Relaxed structures from a DFT study of these cases:
- Nb (Im-3m)
- pseudomorphic Nb on Ti(0001)

They can include metastable forms and reference structures, such as a clean host or a free molecule. Learned potentials proposed many of the starting structures, and made any amorphous part.

Whole layers (NbTi8, net moment 0.6 μB), relaxed in r2SCAN+rVV10 with the first 2 atoms held:
9
Lattice="2.928 0 0 1.464 2.5357 0 0 0 38.2" pbc="T T F"
Ti 0 0 2
Ti 2.928 1.691 4.313
Ti 2.928 0.002 6.684
Ti 2.928 1.693 8.983
Ti 2.928 0.004 11.308
Ti 2.928 1.696 13.605
Ti 2.928 0.006 15.946
Ti 2.928 1.697 18.26
Nb 2.928 0.01 20.613

Whole layers (NbTi8, net moment 2.1 μB), relaxed in r2SCAN+rVV10 with the first 2 atoms held:
9
Lattice="2.928 0 0 1.464 2.5357 0 0 0 38.2" pbc="T T F"
Ti 0 0 2
Ti 2.928 1.691 4.313
Ti 0 0 6.682
Ti 2.928 1.69 8.983
Ti 1.464 2.535 11.306
Ti 2.928 1.69 13.603
Ti 1.464 2.535 15.953
Ti 2.928 1.69 18.262
Nb 1.464 0.845 20.641

Whole layers (NbTi8, net moment 1.3 μB), relaxed in r2SCAN+rVV10 with the first 2 atoms held:
9
Lattice="2.928 0 0 1.464 2.5357 0 0 0 38.2" pbc="T T F"
Ti 0 0 2
Ti 2.928 1.691 4.313
Ti 2.927 0.002 6.683
Ti 2.927 1.694 8.986
Ti 2.926 0.004 11.302
Ti 2.929 1.694 13.617
Ti 2.918 0.012 15.928
Ti 2.945 1.688 18.262
Nb 2.213 0.42 20.569

Whole layers (NbTi8, net moment 0.7 μB), relaxed in PBEsol with the first 2 atoms held:
9
Lattice="2.9011 0 0 1.4506 2.5124 0 0 0 37.8489" pbc="T T F"
Ti 0 0 1.982
Ti 2.901 1.675 4.273
Ti 2.9 0.003 6.595
Ti 2.899 1.681 8.888
Ti 2.898 0.009 11.181
Ti 2.902 1.683 13.479
Ti 2.879 0.022 15.769
Ti 2.93 1.668 18.094
Nb 2.202 0.414 20.378

Whole layers (NbTi8, net moment 0.6 μB), relaxed in rev-vdW-DF2 with the first 2 atoms held:
9
Lattice="2.9159 0 0 1.458 2.5253 0 0 0 38.0422" pbc="T T F"
Ti 0 0 1.992
Ti 2.916 1.683 4.295
Ti 2.912 0 6.631
Ti 2.908 1.684 8.937
Ti 2.905 0 11.242
Ti 2.907 1.681 13.553
Ti 2.885 0.01 15.855
Ti 2.928 1.668 18.19
Nb 2.195 0.408 20.491

Whole layers (NbTi8, net moment 1.1 μB), relaxed in RPBE with the first 2 atoms held:
9
Lattice="2.9669 0 0 1.4835 2.5694 0 0 0 38.7077" pbc="T T F"
Ti 0 0 2.027
Ti 2.967 1.713 4.37
Ti 2.966 0.003 6.749
Ti 2.965 1.719 9.091
Ti 2.965 0.008 11.438
Ti 2.967 1.721 13.787
Ti 2.954 0.017 16.129
Ti 2.984 1.713 18.508
Nb 2.241 0.429 20.829

Whole layers (Nb2Ti8, net moment 1.3 μB), relaxed in r2SCAN+rVV10 with the first 2 atoms held:
10
Lattice="2.928 0 0 1.464 2.5357 0 0 0 38.2" pbc="T T F"
Ti 0 0 2
Ti 2.928 1.691 4.313
Ti 2.928 0.003 6.681
Ti 2.928 1.695 8.988
Ti 2.928 0.007 11.299
Ti 2.928 1.7 13.616
Ti 1.464 2.531 15.932
Ti 2.928 1.704 18.243
Nb 1.464 1.773 20.618
Nb 2.928 1.772 22.945

Whole layers (Nb2Ti8, net moment 1.3 μB), relaxed in r2SCAN+rVV10 with the first 2 atoms held:
10
Lattice="2.928 0 0 1.464 2.5357 0 0 0 38.2" pbc="T T F"
Ti 0 0 2
Ti 2.928 1.691 4.313
Ti 2.928 0.004 6.68
Ti 2.927 1.697 8.987
Ti 2.928 0.008 11.298
Ti 2.929 1.699 13.615
Ti 2.917 0.017 15.931
Ti 2.931 1.699 18.242
Nb 2.256 0.399 20.617
Nb 2.987 1.668 22.944

Whole layers (Nb2Ti8, net moment 0.7 μB), relaxed in PBEsol with the first 2 atoms held:
10
Lattice="2.9011 0 0 1.4506 2.5124 0 0 0 37.8489" pbc="T T F"
Ti 0 0 1.982
Ti 2.901 1.675 4.273
Ti 1.45 2.511 6.595
Ti 2.901 1.672 8.889
Ti 1.45 2.51 11.179
Ti 2.901 1.671 13.48
Ti 1.45 2.486 15.77
Ti 2.901 1.676 18.074
Nb 1.447 1.717 20.423
Nb 2.895 1.714 22.736

Whole layers (Nb2Ti8, net moment 0.6 μB), relaxed in rev-vdW-DF2 with the first 2 atoms held:
10
Lattice="2.9159 0 0 1.458 2.5253 0 0 0 38.0422" pbc="T T F"
Ti 0 0 1.992
Ti 2.916 1.683 4.295
Ti 1.458 2.523 6.631
Ti 2.916 1.679 8.938
Ti 1.458 2.52 11.24
Ti 2.916 1.677 13.554
Ti 1.458 2.497 15.857
Ti 2.915 1.681 18.171
Nb 1.461 1.722 20.538
Nb 2.92 1.72 22.875

Whole layers (Nb2Ti8, net moment 1.1 μB), relaxed in RPBE with the first 2 atoms held:
10
Lattice="2.9669 0 0 1.4835 2.5694 0 0 0 38.7077" pbc="T T F"
Ti 0 0 2.027
Ti 2.967 1.713 4.37
Ti 0 0 6.75
Ti 2.967 1.713 9.095
Ti 2.967 0.002 11.439
Ti 2.967 1.716 13.792
Ti 1.483 2.559 16.14
Ti 2.967 1.724 18.489
Nb 1.483 1.796 20.893
Nb 2.967 1.795 23.218

Whole layers (Nb3Ti8, net moment 1.3 μB), relaxed in r2SCAN+rVV10 with the first 2 atoms held:
11
Lattice="2.928 0 0 1.464 2.5357 0 0 0 38.2" pbc="T T F"
Ti 0 0 2
Ti 2.928 1.691 4.313
Ti 1.464 2.534 6.679
Ti 2.928 1.688 8.985
Ti 1.464 2.533 11.298
Ti 2.928 1.686 13.61
Ti 1.464 2.527 15.932
Ti 2.928 1.693 18.234
Nb 1.464 1.784 20.622
Nb 2.928 1.78 23.01
Nb 1.464 1.781 25.343

Whole layers (Nb3Ti8, net moment 0.7 μB), relaxed in PBEsol with the first 2 atoms held:
11
Lattice="2.9011 0 0 1.4506 2.5124 0 0 0 37.8489" pbc="T T F"
Ti 0 0 1.982
Ti 2.901 1.675 4.273
Ti 1.453 2.509 6.596
Ti 2.906 1.668 8.891
Ti 1.458 2.504 11.182
Ti 2.91 1.661 13.48
Ti 1.46 2.491 15.777
Ti 2.911 1.668 18.068
Nb 1.461 1.734 20.43
Nb 2.912 1.728 22.801
Nb 1.461 1.729 25.122

Whole layers (Nb3Ti8, net moment 0.6 μB), relaxed in rev-vdW-DF2 with the first 2 atoms held:
11
Lattice="2.9159 0 0 1.458 2.5253 0 0 0 38.0422" pbc="T T F"
Ti 0 0 1.992
Ti 2.916 1.683 4.295
Ti 0.003 0 6.63
Ti 2.921 1.683 8.938
Ti 0.007 0 11.24
Ti 2.925 1.681 13.551
Ti 1.469 2.517 15.86
Ti 2.928 1.687 18.163
Nb 1.471 1.753 20.543
Nb 2.929 1.746 22.938
Nb 1.471 1.747 25.281

Whole layers (Nb3Ti8, net moment 1.1 μB), relaxed in RPBE with the first 2 atoms held:
11
Lattice="2.9669 0 0 1.4835 2.5694 0 0 0 38.7077" pbc="T T F"
Ti 0 0 2.027
Ti 2.967 1.713 4.37
Ti 1.483 2.568 6.75
Ti 2.967 1.71 9.095
Ti 1.483 2.566 11.441
Ti 2.967 1.707 13.791
Ti 1.483 2.56 16.145
Ti 2.967 1.716 18.487
Nb 1.483 1.807 20.902
Nb 2.967 1.803 23.306
Nb 1.483 1.805 25.639

Whole layers (NbTi8, net moment 2.8 μB), relaxed in r2SCAN+rVV10 with the first 2 atoms held:
9
Lattice="2.928 0 0 1.464 2.5357 0 0 0 38.2" pbc="T T F"
Ti 0 0 2
Ti 2.928 1.691 4.313
Ti 2.928 0.001 6.679
Ti 2.928 1.693 8.989
Ti 2.928 0.003 11.294
Ti 2.928 1.694 13.628
Ti 2.928 0.004 15.931
Nb 2.928 1.694 18.348
Ti 2.928 0.004 20.704

Whole layers (NbTi8, net moment 2.8 μB), relaxed in r2SCAN+rVV10 with the first 2 atoms held:
9
Lattice="2.928 0 0 1.464 2.5357 0 0 0 38.2" pbc="T T F"
Ti 0 0 2
Ti 2.928 1.691 4.313
Ti 2.928 0.001 6.683
Ti 2.928 1.689 8.987
Ti 1.464 2.533 11.296
Ti 2.928 1.691 13.626
Ti 2.928 0.009 15.925
Nb 2.928 2.461 18.306
Ti 1.464 2.481 20.561

Whole layers (NbTi8, net moment 1.6 μB), relaxed in PBEsol with the first 2 atoms held:
9
Lattice="2.9011 0 0 1.4506 2.5124 0 0 0 37.8489" pbc="T T F"
Ti 0 0 1.982
Ti 2.901 1.675 4.273
Ti 2.901 0.001 6.597
Ti 2.901 1.674 8.889
Ti 0 0 11.181
Ti 2.901 1.685 13.485
Ti 2.901 0.006 15.774
Nb 2.901 2.468 18.127
Ti 1.451 2.488 20.371

Whole layers (NbTi8, net moment 1.5 μB), relaxed in rev-vdW-DF2 with the first 2 atoms held:
9
Lattice="2.9159 0 0 1.458 2.5253 0 0 0 38.0422" pbc="T T F"
Ti 0 0 1.992
Ti 2.916 1.683 4.295
Ti 2.916 0.002 6.633
Ti 2.916 1.685 8.937
Ti 2.916 0.003 11.242
Ti 2.916 1.695 13.559
Ti 2.916 0.008 15.859
Nb 2.916 2.477 18.233
Ti 1.458 2.497 20.497

Whole layers (NbTi8, net moment 2.4 μB), relaxed in RPBE with the first 2 atoms held:
9
Lattice="2.9669 0 0 1.4835 2.5694 0 0 0 38.7077" pbc="T T F"
Ti 0 0 2.027
Ti 2.967 1.713 4.37
Ti 2.967 0.001 6.752
Ti 2.967 1.712 9.096
Ti 1.483 2.568 11.44
Ti 2.967 1.715 13.801
Ti 2.967 0.004 16.139
Nb 2.967 2.498 18.545
Ti 1.483 2.519 20.824
